Relaxed structures from a DFT study of Se on Si's site at the quadruple Shockley stacking fault (4,4) on (0001) in SiC (P63mc); 4H polytype

They can include metastable forms, forms that only their symmetry keeps from distorting, and reference structures, such as a clean host or a free molecule. Many lattices were held, and may come from another functional. Learned potentials proposed many of the starting structures, and made any amorphous part.

A periodic cell with the fault and a point defect at one site (144 C, 1 Se and 143 Si atoms), relaxed in r2SCAN:
288
Lattice="9.2277 -5.3276 0 0 10.6552 0 0 0 30.1986" pbc="T T T"
Si 4.617 -2.663 0.007
Si 7.693 -2.663 0.007
Si 0.003 0.001 0.007
Si 3.079 0.001 0.007
Si 6.155 0.001 0.006
Si 1.541 2.665 0.007
Si 4.617 2.665 0.007
Si 7.692 2.665 0.006
Si 0.003 5.329 0.007
Si 3.079 5.328 0.006
Si 6.155 5.328 0.006
Si 1.541 7.992 0.007
C 4.616 -2.664 1.9
C 7.692 -2.664 1.9
C 0.002 0 1.9
C 3.078 0 1.9
C 6.154 0 1.9
C 1.54 2.664 1.9
C 4.616 2.664 1.9
C 7.692 2.664 1.9
C 0.002 5.328 1.9
C 3.078 5.328 1.9
C 6.154 5.328 1.9
C 1.54 7.992 1.9
Si 6.154 -3.552 2.524
Si 1.54 -0.888 2.524
Si 4.616 -0.888 2.524
Si 7.692 -0.888 2.524
Si 0.002 1.776 2.524
Si 3.078 1.776 2.524
Si 6.154 1.776 2.524
Si 1.54 4.44 2.524
Si 4.616 4.44 2.524
Si 7.692 4.44 2.524
Si 0.002 7.104 2.523
Si 3.078 7.104 2.524
C 6.153 -3.552 4.41
C 1.539 -0.888 4.411
C 4.615 -0.888 4.411
C 7.691 -0.888 4.411
C 0.002 1.776 4.411
C 3.077 1.776 4.41
C 6.153 1.776 4.411
C 1.54 4.439 4.411
C 4.615 4.44 4.411
C 7.691 4.439 4.411
C 0.002 7.103 4.41
C 3.078 7.103 4.411
Si 7.691 -4.44 5.042
Si 3.077 -1.776 5.041
Si 6.153 -1.776 5.041
Si 1.54 0.888 5.042
Si 4.615 0.888 5.041
Si 7.691 0.888 5.041
Si 0.002 3.551 5.041
Si 3.077 3.551 5.041
Si 6.153 3.551 5.041
Si 1.539 6.215 5.041
Si 4.615 6.215 5.041
Si 0.002 8.879 5.042
C 7.691 -4.44 6.935
C 3.077 -1.776 6.935
C 6.153 -1.776 6.935
C 1.539 0.887 6.935
C 4.615 0.887 6.935
C 7.691 0.887 6.935
C 0.001 3.551 6.935
C 3.077 3.551 6.935
C 6.153 3.551 6.935
C 1.539 6.215 6.935
C 4.615 6.215 6.935
C 0.001 8.879 6.935
Si 6.153 -3.552 7.559
Si 1.539 -0.888 7.559
Si 4.615 -0.888 7.559
Si 7.691 -0.888 7.559
Si 0.001 1.775 7.559
Si 3.077 1.775 7.559
Si 6.153 1.775 7.559
Si 1.539 4.439 7.559
Si 4.615 4.439 7.559
Si 7.691 4.439 7.559
Si 0.001 7.103 7.559
Si 3.077 7.103 7.559
C 6.153 -3.552 9.447
C 1.539 -0.888 9.447
C 4.615 -0.889 9.446
C 7.691 -0.889 9.446
C 0.001 1.775 9.447
C 3.077 1.775 9.446
C 6.153 1.775 9.446
C 1.539 4.439 9.446
C 4.615 4.439 9.446
C 7.691 4.439 9.447
C 0.001 7.103 9.446
C 3.077 7.103 9.446
Si 4.614 -2.664 10.072
Si 7.69 -2.664 10.073
Si 0.001 -0.001 10.073
Si 3.077 -0.001 10.073
Si 6.153 -0.001 10.072
Si 1.539 2.663 10.072
Si 4.615 2.663 10.072
Si 7.691 2.663 10.072
Si 0.001 5.327 10.072
Si 3.077 5.327 10.072
Si 6.152 5.327 10.072
Si 1.539 7.991 10.073
C 4.614 -2.665 11.961
C 7.69 -2.665 11.961
C 0 -0.001 11.962
C 3.076 -0.001 11.962
C 6.152 -0.001 11.96
C 1.538 2.663 11.962
C 4.614 2.663 11.961
C 7.69 2.663 11.961
C 0 5.326 11.961
C 3.076 5.327 11.96
C 6.152 5.327 11.961
C 1.538 7.991 11.961
Si 7.689 -4.44 12.585
Si 6.152 -1.776 12.585
Si 1.538 0.887 12.586
Si 4.614 0.887 12.585
Si 7.689 0.886 12.586
Si 0 3.551 12.586
Si 3.076 3.551 12.585
Si 6.151 3.55 12.585
Si 1.538 6.214 12.585
Si 4.613 6.215 12.586
Si 0 8.878 12.585
Si 3.075 8.878 12.586
C 6.15 -1.777 14.474
C 9.226 -1.778 14.476
C 1.537 0.887 14.478
C 4.614 0.886 14.473
C 7.688 0.886 14.474
C 6.15 3.55 14.474
C 9.226 3.55 14.476
C 3.075 3.551 14.473
C 1.537 6.213 14.474
C 4.612 6.214 14.474
C 7.688 6.214 14.476
C 3.074 8.878 14.476
Si 9.226 -3.553 15.104
Si 4.612 -0.89 15.107
Si 7.687 -0.89 15.107
Si 3.079 1.776 15.102
Si 6.15 1.773 15.106
Si 9.226 1.77 15.102
Si 1.536 4.438 15.107
Si 4.612 4.438 15.106
Si 7.685 4.436 15.1
Si 3.074 7.101 15.107
Si 6.147 7.104 15.102
Si 1.537 9.765 15.103
C 9.222 -3.557 17.008
C 4.608 -0.892 16.999
C 7.685 -0.893 16.999
C 3.08 1.777 16.998
C 6.148 1.772 16.998
C 9.223 1.766 16.998
C 1.533 4.435 16.999
C 4.609 4.437 16.998
C 7.681 4.434 17
C 3.07 7.101 16.999
C 6.142 7.103 16.998
C 1.532 9.764 17.007
Si 6.146 -1.775 17.627
Si 9.224 -1.773 17.63
Si 1.548 0.893 17.589
Si 4.616 0.882 17.628
Si 7.681 0.881 17.628
Si 6.139 3.544 17.629
Si 9.217 3.539 17.587
Si 3.073 3.555 17.628
Si 1.537 6.209 17.627
Si 4.604 6.21 17.628
Si 7.674 6.212 17.587
Si 3.077 8.874 17.63
C 6.145 -1.781 19.508
C 9.224 -1.779 19.515
C 1.641 0.946 19.499
C 4.623 0.882 19.51
C 7.684 0.877 19.509
C 6.138 3.543 19.512
C 9.204 3.462 19.5
C 3.077 3.561 19.51
C 1.531 6.211 19.508
C 4.603 6.215 19.509
C 7.6 6.239 19.499
C 3.072 8.877 19.515
Se 0.014 0.007 20.125
Si 6.153 -0.006 20.143
Si 9.222 0.004 20.146
Si 4.603 2.657 20.146
Si 3.072 5.33 20.143
Si 4.615 7.983 20.146
Si 7.68 -2.627 20.16
Si 3.124 -0.018 20.16
Si 7.641 2.63 20.159
Si 1.548 2.713 20.16
Si 6.099 5.302 20.158
Si 1.566 7.963 20.16
C 7.685 -2.663 22.03
C 3.082 -0.001 22.032
C 6.151 -0.003 22.026
C 9.227 0 22.028
C 1.541 2.668 22.032
C 4.611 2.661 22.026
C 7.684 2.656 22.03
C 3.074 5.328 22.026
C 6.143 5.325 22.03
C 1.537 7.986 22.03
C 4.614 7.99 22.028
C 9.225 5.325 22.066
Si 9.227 -3.508 22.662
Si 4.624 -0.892 22.66
Si 7.688 -0.882 22.656
Si 3.081 1.778 22.657
Si 6.143 1.769 22.656
Si 9.227 1.772 22.657
Si 1.54 4.449 22.66
Si 4.604 4.434 22.656
Si 7.652 4.417 22.661
Si 3.081 7.099 22.656
Si 6.149 7.103 22.657
Si 1.576 9.743 22.662
C 6.155 -3.551 24.54
C 1.539 -0.884 24.537
C 4.618 -0.887 24.542
C 7.693 -0.887 24.54
C 0.005 1.774 24.537
C 3.079 1.777 24.541
C 6.154 1.776 24.541
C 1.541 4.442 24.542
C 4.616 4.441 24.541
C 7.696 4.443 24.536
C 0.003 7.104 24.54
C 3.079 7.105 24.54
Si 7.69 -4.437 25.168
Si 3.084 -1.776 25.171
Si 6.155 -1.775 25.17
Si 1.546 0.892 25.171
Si 4.617 0.889 25.171
Si 7.693 0.89 25.171
Si 0.005 3.558 25.171
Si 3.079 3.553 25.171
Si 6.152 3.551 25.17
Si 1.541 6.217 25.17
Si 4.618 6.217 25.171
Si 0.003 8.878 25.168
C 7.695 -4.437 27.061
C 3.08 -1.773 27.063
C 6.157 -1.774 27.063
C 1.543 0.89 27.062
C 4.619 0.89 27.064
C 7.695 0.89 27.064
C 0.005 3.553 27.063
C 3.081 3.554 27.064
C 6.158 3.555 27.062
C 1.543 6.218 27.064
C 4.619 6.218 27.064
C 0.005 8.882 27.061
Si 6.156 -3.55 27.687
Si 1.542 -0.886 27.687
Si 4.619 -0.886 27.687
Si 7.694 -0.886 27.687
Si 0.004 1.777 27.687
Si 3.081 1.778 27.688
Si 6.157 1.778 27.687
Si 1.543 4.442 27.687
Si 4.619 4.442 27.687
Si 7.695 4.442 27.686
Si 0.005 7.105 27.687
Si 3.08 7.105 27.687
C 6.155 -3.551 29.574
C 1.541 -0.887 29.574
C 4.617 -0.887 29.574
C 7.693 -0.887 29.574
C 0.003 1.777 29.574
C 3.079 1.777 29.575
C 6.155 1.777 29.574
C 1.541 4.441 29.574
C 4.617 4.44 29.574
C 7.693 4.441 29.573
C 0.003 7.105 29.574
C 3.079 7.105 29.574

A periodic cell with the fault and a point defect at one site (144 C, 1 Se and 143 Si atoms), relaxed in r2SCAN:
288
Lattice="9.2277 -5.3276 0 0 10.6552 0 0 0 30.1986" pbc="T T T"
Si 4.614 -2.663 0.008
Si 7.69 -2.663 0.008
Si 0 0.001 0.008
Si 3.076 0.001 0.008
Si 6.152 0.001 0.008
Si 1.538 2.664 0.008
Si 4.614 2.664 0.008
Si 7.69 2.664 0.008
Si 0 5.328 0.008
Si 3.076 5.328 0.008
Si 6.152 5.328 0.008
Si 1.538 7.992 0.008
C 4.615 -2.663 1.9
C 7.69 -2.663 1.9
C 0 0.001 1.9
C 3.076 0.001 1.9
C 6.152 0 1.9
C 1.538 2.665 1.9
C 4.614 2.664 1.9
C 7.69 2.664 1.9
C 0.001 5.328 1.9
C 3.076 5.328 1.9
C 6.152 5.328 1.9
C 1.538 7.992 1.9
Si 6.152 -3.551 2.523
Si 1.538 -0.887 2.523
Si 4.615 -0.887 2.523
Si 7.69 -0.887 2.523
Si 0 1.776 2.523
Si 3.076 1.776 2.523
Si 6.152 1.776 2.523
Si 1.539 4.44 2.523
Si 4.614 4.44 2.523
Si 7.69 4.44 2.523
Si 0.001 7.104 2.523
Si 3.076 7.104 2.523
C 6.152 -3.551 4.409
C 1.538 -0.887 4.409
C 4.615 -0.887 4.409
C 7.69 -0.888 4.409
C 0 1.776 4.409
C 3.076 1.776 4.409
C 6.152 1.776 4.409
C 1.539 4.44 4.409
C 4.614 4.44 4.409
C 7.69 4.44 4.408
C 0 7.104 4.409
C 3.076 7.104 4.409
Si 7.69 -4.439 5.039
Si 3.076 -1.775 5.038
Si 6.153 -1.776 5.04
Si 1.539 0.889 5.04
Si 4.614 0.889 5.04
Si 7.691 0.888 5.039
Si 0.001 3.552 5.039
Si 3.076 3.552 5.04
Si 6.152 3.552 5.038
Si 1.538 6.216 5.039
Si 4.614 6.217 5.039
Si 0 8.88 5.039
C 7.689 -4.44 6.931
C 3.076 -1.774 6.929
C 6.153 -1.776 6.931
C 1.538 0.888 6.932
C 4.614 0.888 6.932
C 7.691 0.887 6.931
C 0.002 3.551 6.929
C 3.076 3.552 6.932
C 6.151 3.551 6.929
C 1.538 6.216 6.931
C 4.614 6.217 6.931
C -0.001 8.879 6.931
Si 6.152 -3.552 7.557
Si 1.537 -0.888 7.554
Si 4.615 -0.888 7.554
Si 7.692 -0.889 7.554
Si 0 1.775 7.554
Si 3.076 1.776 7.557
Si 6.153 1.775 7.554
Si 1.538 4.44 7.554
Si 4.614 4.441 7.554
Si 7.688 4.438 7.553
Si 0 7.103 7.557
Si 3.076 7.106 7.554
C 6.152 -3.552 9.445
C 9.226 -3.554 9.44
C 4.616 -0.889 9.44
C 7.695 -0.891 9.438
C 3.076 1.776 9.446
C 6.154 1.774 9.44
C 1.539 4.442 9.44
C 4.613 4.442 9.44
C 7.685 4.436 9.438
C 0 7.103 9.445
C 3.076 7.109 9.438
C 1.536 9.766 9.44
Si 4.614 -2.662 10.07
Si 7.691 -2.665 10.07
Si 3.076 -0.007 10.064
Si 6.159 -0.004 10.06
Si 1.532 2.667 10.064
Si 4.62 2.667 10.064
Si 7.689 2.663 10.07
Si 0.001 5.326 10.07
Si 3.076 5.335 10.06
Si 6.151 5.326 10.07
Si 9.221 5.323 10.06
Si 1.538 7.993 10.07
C 6.163 -0.007 11.941
C 3.076 5.34 11.941
C 9.217 5.321 11.941
C 4.615 -2.664 11.961
C 7.69 -2.666 11.961
C 3.076 -0.016 11.952
C 1.525 2.671 11.952
C 4.627 2.671 11.951
C 7.69 2.662 11.961
C 0.001 5.328 11.961
C 6.151 5.328 11.961
C 1.537 7.991 11.961
Si 1.533 0.885 12.547
Si 4.619 0.885 12.547
Si 3.076 3.557 12.547
Si 6.153 -1.778 12.582
Si 9.223 -1.774 12.583
Si 7.692 0.887 12.583
Si 6.157 3.554 12.583
Si 9.226 3.55 12.582
Si 1.538 6.217 12.583
Si 4.614 6.217 12.583
Si 7.688 6.214 12.583
Si 3.076 8.874 12.584
C 1.388 0.801 14.447
C 4.764 0.8 14.447
C 3.076 3.725 14.447
C 3.076 -1.773 14.48
C 6.162 -1.785 14.474
C 7.702 0.883 14.474
C 0.003 3.549 14.48
C 6.149 3.549 14.48
C 9.218 3.543 14.474
C 1.536 6.227 14.474
C 4.616 6.227 14.474
C 7.678 6.211 14.474
Se 3.076 1.776 14.577
Si 6.152 -3.552 15.109
Si 9.184 -3.544 15.137
Si 4.628 -0.932 15.137
Si 7.688 -0.888 15.115
Si 6.196 1.784 15.137
Si 7.691 4.44 15.114
Si 1.508 4.473 15.137
Si 4.644 4.473 15.137
Si 0 7.103 15.109
Si 3.076 7.101 15.114
Si 1.524 9.724 15.137
C 6.152 -3.553 17.004
C 9.224 -3.549 17.013
C 4.612 -0.894 17.013
C 7.688 -0.888 17.006
C 6.156 1.779 17.014
C 1.533 4.44 17.013
C 4.619 4.44 17.014
C 7.693 4.44 17.006
C 0 7.103 17.004
C 3.076 7.1 17.006
C 1.54 9.761 17.013
C 3.076 1.775 17.069
Si 7.689 -4.44 17.637
Si 6.152 -1.777 17.637
Si 9.226 -1.776 17.64
Si 1.556 0.897 17.628
Si 4.597 0.897 17.628
Si 7.691 0.887 17.637
Si 3.076 3.531 17.627
Si 6.154 3.552 17.64
Si 1.538 6.215 17.637
Si 4.614 6.215 17.637
Si 0 8.878 17.637
Si 3.076 8.876 17.641
C 6.153 -1.778 19.521
C 1.531 0.883 19.525
C 4.621 0.883 19.525
C 7.692 0.886 19.521
C 9.226 3.55 19.521
C 0 3.551 19.522
C 3.076 3.559 19.524
C 6.152 3.551 19.522
C 1.538 6.217 19.521
C 4.614 6.217 19.521
C 7.688 6.214 19.521
C 3.076 8.878 19.523
Si 4.615 -2.664 20.149
Si 7.691 -2.665 20.148
Si 3.076 0.002 20.145
Si 6.153 -0.001 20.149
Si 1.541 2.661 20.145
Si 4.611 2.661 20.145
Si 7.689 2.662 20.148
Si 0.001 5.327 20.148
Si 3.076 5.327 20.149
Si 6.151 5.327 20.148
Si 1.538 7.991 20.148
Si 0 10.654 20.149
C 4.615 -2.664 22.034
C 7.69 -2.665 22.034
C 3.076 -0.001 22.034
C 6.155 -0.002 22.036
C 1.538 2.663 22.034
C 4.614 2.663 22.033
C 7.69 2.663 22.034
C 0.001 5.327 22.034
C 3.076 5.33 22.036
C 6.152 5.327 22.034
C 9.226 5.326 22.036
C 1.538 7.991 22.034
Si 6.152 -3.552 22.66
Si 1.538 -0.888 22.659
Si 4.615 -0.888 22.659
Si 7.691 -0.889 22.66
Si 0.001 1.775 22.659
Si 3.076 1.775 22.659
Si 6.152 1.775 22.659
Si 1.539 4.439 22.659
Si 4.614 4.439 22.659
Si 7.689 4.438 22.66
Si 0 7.103 22.659
Si 3.076 7.104 22.66
C 6.152 -3.552 24.545
C 1.538 -0.888 24.545
C 4.614 -0.888 24.545
C 7.691 -0.889 24.546
C 0 1.775 24.545
C 3.076 1.775 24.545
C 6.152 1.776 24.545
C 1.539 4.439 24.545
C 4.614 4.439 24.545
C 7.689 4.439 24.546
C 0 7.103 24.545
C 3.076 7.104 24.546
Si 7.69 -4.44 25.175
Si 3.076 -1.776 25.176
Si 6.152 -1.776 25.175
Si 1.538 0.888 25.175
Si 4.614 0.888 25.175
Si 7.69 0.888 25.175
Si 0.001 3.551 25.176
Si 3.076 3.551 25.175
Si 6.152 3.551 25.176
Si 1.538 6.215 25.175
Si 4.614 6.215 25.175
Si 0 8.879 25.175
C 7.69 -4.439 27.067
C 3.076 -1.775 27.067
C 6.152 -1.776 27.067
C 1.538 0.888 27.067
C 4.614 0.888 27.067
C 7.69 0.888 27.067
C 0.001 3.552 27.067
C 3.076 3.552 27.067
C 6.152 3.552 27.067
C 1.538 6.216 27.067
C 4.614 6.216 27.067
C 0 8.88 27.067
Si 6.152 -3.551 27.69
Si 1.538 -0.888 27.691
Si 4.614 -0.888 27.691
Si 7.69 -0.888 27.69
Si 0 1.776 27.691
Si 3.076 1.776 27.691
Si 6.152 1.776 27.69
Si 1.539 4.44 27.691
Si 4.614 4.44 27.691
Si 7.69 4.44 27.69
Si 0 7.104 27.69
Si 3.076 7.104 27.69
C 6.152 -3.551 29.576
C 1.538 -0.887 29.576
C 4.614 -0.887 29.576
C 7.69 -0.887 29.576
C 0 1.776 29.576
C 3.076 1.777 29.576
C 6.152 1.776 29.576
C 1.538 4.44 29.576
C 4.614 4.44 29.576
C 7.69 4.44 29.576
C 0 7.104 29.576
C 3.076 7.104 29.576

A periodic cell with the fault and a point defect at one site (144 C, 1 Se and 143 Si atoms), relaxed in r2SCAN:
288
Lattice="9.2277 -5.3276 0 0 10.6552 0 0 0 30.1986" pbc="T T T"
Si 7.689 -2.664 0.009
Si 3.075 0 0.009
Si 6.151 0 0.009
Si 9.226 -0.001 0.008
Si 1.537 2.663 0.008
Si 4.613 2.663 0.009
Si 7.689 2.663 0.009
Si 3.075 5.327 0.009
Si 6.151 5.327 0.009
Si 9.226 5.327 0.009
Si 1.537 7.991 0.009
Si 4.613 7.991 0.008
C 7.688 -2.665 1.899
C 3.074 -0.001 1.899
C 6.15 -0.001 1.899
C 9.226 -0.001 1.899
C 1.536 2.663 1.899
C 4.612 2.663 1.899
C 7.688 2.663 1.899
C 3.074 5.327 1.899
C 6.15 5.327 1.899
C 9.226 5.327 1.899
C 1.536 7.991 1.899
C 4.612 7.991 1.899
Si 9.226 -3.552 2.524
Si 4.612 -0.889 2.524
Si 7.688 -0.889 2.524
Si 3.074 1.775 2.524
Si 6.15 1.775 2.523
Si 9.226 1.775 2.524
Si 1.536 4.439 2.524
Si 4.612 4.439 2.523
Si 7.688 4.439 2.524
Si 3.074 7.103 2.524
Si 6.15 7.103 2.524
Si 1.536 9.767 2.524
C 9.226 -3.553 4.408
C 4.612 -0.889 4.408
C 7.688 -0.889 4.408
C 3.074 1.775 4.408
C 6.15 1.775 4.408
C 9.226 1.775 4.408
C 1.536 4.439 4.408
C 4.612 4.439 4.408
C 7.688 4.439 4.408
C 3.074 7.103 4.408
C 6.15 7.103 4.408
C 1.536 9.766 4.408
Si 6.15 -1.777 5.04
Si 9.226 -1.777 5.039
Si 1.536 0.887 5.04
Si 4.612 0.887 5.04
Si 7.688 0.887 5.04
Si 3.074 3.551 5.04
Si 6.149 3.551 5.039
Si 9.225 3.551 5.04
Si 1.536 6.215 5.04
Si 4.612 6.215 5.04
Si 7.687 6.214 5.04
Si 3.074 8.879 5.039
C 6.15 -1.777 6.931
C 9.226 -1.778 6.929
C 1.535 0.886 6.93
C 4.612 0.887 6.93
C 7.688 0.886 6.931
C 9.225 3.55 6.93
C 3.073 3.55 6.93
C 6.149 3.55 6.929
C 1.536 6.214 6.931
C 4.612 6.214 6.931
C 7.687 6.214 6.93
C 3.074 8.879 6.929
Si 9.224 -3.554 7.555
Si 4.612 -0.889 7.556
Si 7.689 -0.89 7.555
Si 3.073 1.774 7.555
Si 6.149 1.775 7.555
Si 9.226 1.775 7.557
Si 1.536 4.438 7.556
Si 4.612 4.438 7.555
Si 7.686 4.437 7.555
Si 3.074 7.104 7.555
Si 6.15 7.102 7.557
Si 1.535 9.765 7.555
C 9.223 -3.555 9.438
C 4.611 -0.888 9.441
C 7.691 -0.892 9.439
C 3.072 1.773 9.44
C 6.15 1.774 9.441
C 9.226 1.774 9.443
C 1.537 4.437 9.441
C 4.611 4.438 9.441
C 7.684 4.436 9.438
C 3.074 7.106 9.439
C 6.149 7.102 9.443
C 1.533 9.764 9.438
Si 4.612 -2.664 10.07
Si 7.689 -2.667 10.071
Si 3.067 -0.003 10.066
Si 6.155 -0.004 10.061
Si 1.531 2.657 10.066
Si 4.611 2.662 10.063
Si 7.688 2.662 10.069
Si -0.001 5.325 10.07
Si 3.075 5.332 10.061
Si 6.149 5.326 10.069
Si 9.221 5.323 10.068
Si 1.535 7.991 10.071
C 6.163 -0.006 11.946
C 3.077 5.339 11.946
C 9.22 5.322 11.943
C 4.613 -2.662 11.958
C 7.69 -2.667 11.959
C 3.067 -0.005 11.95
C 1.53 2.657 11.95
C 4.608 2.66 11.958
C 7.688 2.66 11.955
C 0.001 5.325 11.958
C 6.148 5.327 11.955
C 1.536 7.992 11.959
Si 4.611 0.866 12.53
Si 3.056 3.559 12.53
Si 3.074 -1.775 12.587
Si 6.153 -1.78 12.583
Si 1.529 0.882 12.606
Si 7.695 0.887 12.586
Si 0.001 3.548 12.587
Si 6.156 3.553 12.58
Si 9.224 3.554 12.586
Si 1.536 6.217 12.583
Si 4.617 6.219 12.586
Si 7.691 6.21 12.586
C 1.465 0.845 14.441
C 4.736 0.784 14.397
C 3.048 3.708 14.397
C 6.161 -1.782 14.474
C 9.221 -1.781 14.476
C 7.71 0.883 14.476
C 9.225 3.539 14.475
C 6.165 3.558 14.46
C 1.538 6.226 14.475
C 4.621 6.234 14.476
C 7.679 6.218 14.475
C 3.069 8.875 14.477
Si 6.158 -3.552 15.103
Si 1.531 -0.867 15.09
Si 4.613 -0.939 15.105
Si 7.69 -0.89 15.106
Si 0.016 1.758 15.09
Si 6.184 1.788 15.111
Si 7.7 4.444 15.093
Si 1.494 4.463 15.105
Si 4.642 4.459 15.111
Si 0.004 7.107 15.103
Si 3.075 7.104 15.106
Se 3.538 2.042 15.276
C 9.224 -3.552 16.996
C 6.152 -3.55 17.001
C 4.613 -0.888 17.001
C 7.692 -0.891 17.003
C 6.163 1.767 17.007
C 1.539 4.437 17.001
C 7.689 4.438 16.994
C 4.613 4.452 17.007
C 0.003 7.101 17.001
C 3.075 7.105 17.003
C 1.536 9.763 16.996
C 3.075 1.774 17.142
Si 6.157 -1.779 17.628
Si 9.226 -1.783 17.626
Si 1.499 0.865 17.63
Si 7.701 0.882 17.632
Si 9.226 3.549 17.621
Si 6.153 3.551 17.624
Si 1.539 6.22 17.628
Si 4.615 6.227 17.632
Si 7.688 6.214 17.621
Si 3.07 8.88 17.626
Si 4.655 0.867 17.678
Si 3.079 3.597 17.678
C 3.075 -1.776 19.516
C 6.153 -1.776 19.517
C 1.535 0.885 19.521
C 4.621 0.882 19.544
C 7.693 0.885 19.521
C 0.001 3.55 19.516
C 3.075 3.56 19.544
C 6.152 3.551 19.514
C 9.226 3.551 19.513
C 1.539 6.215 19.517
C 4.614 6.219 19.521
C 7.689 6.214 19.513
Si 4.614 -2.662 20.146
Si 7.69 -2.667 20.142
Si 7.691 2.662 20.143
Si 0.003 5.325 20.146
Si 6.152 5.328 20.143
Si 9.223 5.324 20.146
Si 1.536 7.992 20.142
Si 3.072 -0.005 20.15
Si 6.162 -0.006 20.157
Si 1.533 2.661 20.15
Si 4.619 2.666 20.155
Si 3.076 5.339 20.157
C 4.613 -2.663 22.033
C 7.69 -2.665 22.03
C 3.075 -0.001 22.035
C 6.155 -0.003 22.039
C 1.537 2.662 22.035
C 4.615 2.664 22.037
C 7.689 2.663 22.03
C 0.001 5.326 22.032
C 3.076 5.331 22.039
C 6.151 5.327 22.03
C 9.226 5.326 22.032
C 1.537 7.991 22.03
Si 6.152 -3.552 22.657
Si 9.226 -3.554 22.659
Si 4.614 -0.889 22.661
Si 7.692 -0.891 22.661
Si 3.075 1.775 22.66
Si 6.154 1.775 22.661
Si 1.538 4.439 22.661
Si 4.615 4.441 22.661
Si 7.688 4.438 22.658
Si 0 7.102 22.657
Si 3.075 7.106 22.661
Si 1.536 9.766 22.659
C 6.151 -3.552 24.543
C 4.613 -0.888 24.545
C 7.691 -0.889 24.545
C -0.001 1.775 24.544
C 3.076 1.775 24.545
C 6.152 1.775 24.545
C 1.538 4.439 24.545
C 4.614 4.44 24.545
C 7.689 4.439 24.544
C 0 7.103 24.543
C 3.075 7.104 24.545
C 1.537 9.767 24.544
Si 3.075 -1.776 25.176
Si 6.152 -1.776 25.176
Si 1.537 0.887 25.176
Si 4.614 0.887 25.176
Si 7.69 0.887 25.176
Si 0 3.55 25.177
Si 3.076 3.551 25.176
Si 6.151 3.551 25.176
Si 9.227 3.551 25.175
Si 1.537 6.215 25.176
Si 4.613 6.216 25.176
Si 7.689 6.215 25.175
C 7.689 -4.44 27.066
C 3.075 -1.776 27.067
C 6.151 -1.776 27.066
C 1.537 0.887 27.066
C 4.613 0.888 27.067
C 7.689 0.887 27.066
C 0 3.551 27.067
C 3.075 3.551 27.067
C 6.151 3.551 27.067
C 9.227 3.551 27.066
C 1.537 6.215 27.066
C 4.613 6.216 27.066
Si 6.151 -3.552 27.691
Si 9.227 -3.552 27.691
Si 4.613 -0.888 27.691
Si 7.689 -0.889 27.691
Si 3.075 1.775 27.691
Si 6.151 1.776 27.691
Si 1.537 4.439 27.691
Si 4.613 4.44 27.691
Si 7.689 4.439 27.691
Si -0.001 7.103 27.691
Si 3.075 7.103 27.691
Si 1.537 9.767 27.691
C 6.151 -3.552 29.575
C 9.226 -3.552 29.575
C 4.613 -0.888 29.575
C 7.689 -0.888 29.575
C 3.075 1.775 29.575
C 6.151 1.775 29.575
C 9.227 1.776 29.575
C 1.537 4.439 29.575
C 4.613 4.439 29.575
C 7.689 4.439 29.575
C 3.075 7.103 29.575
C 1.537 9.767 29.575
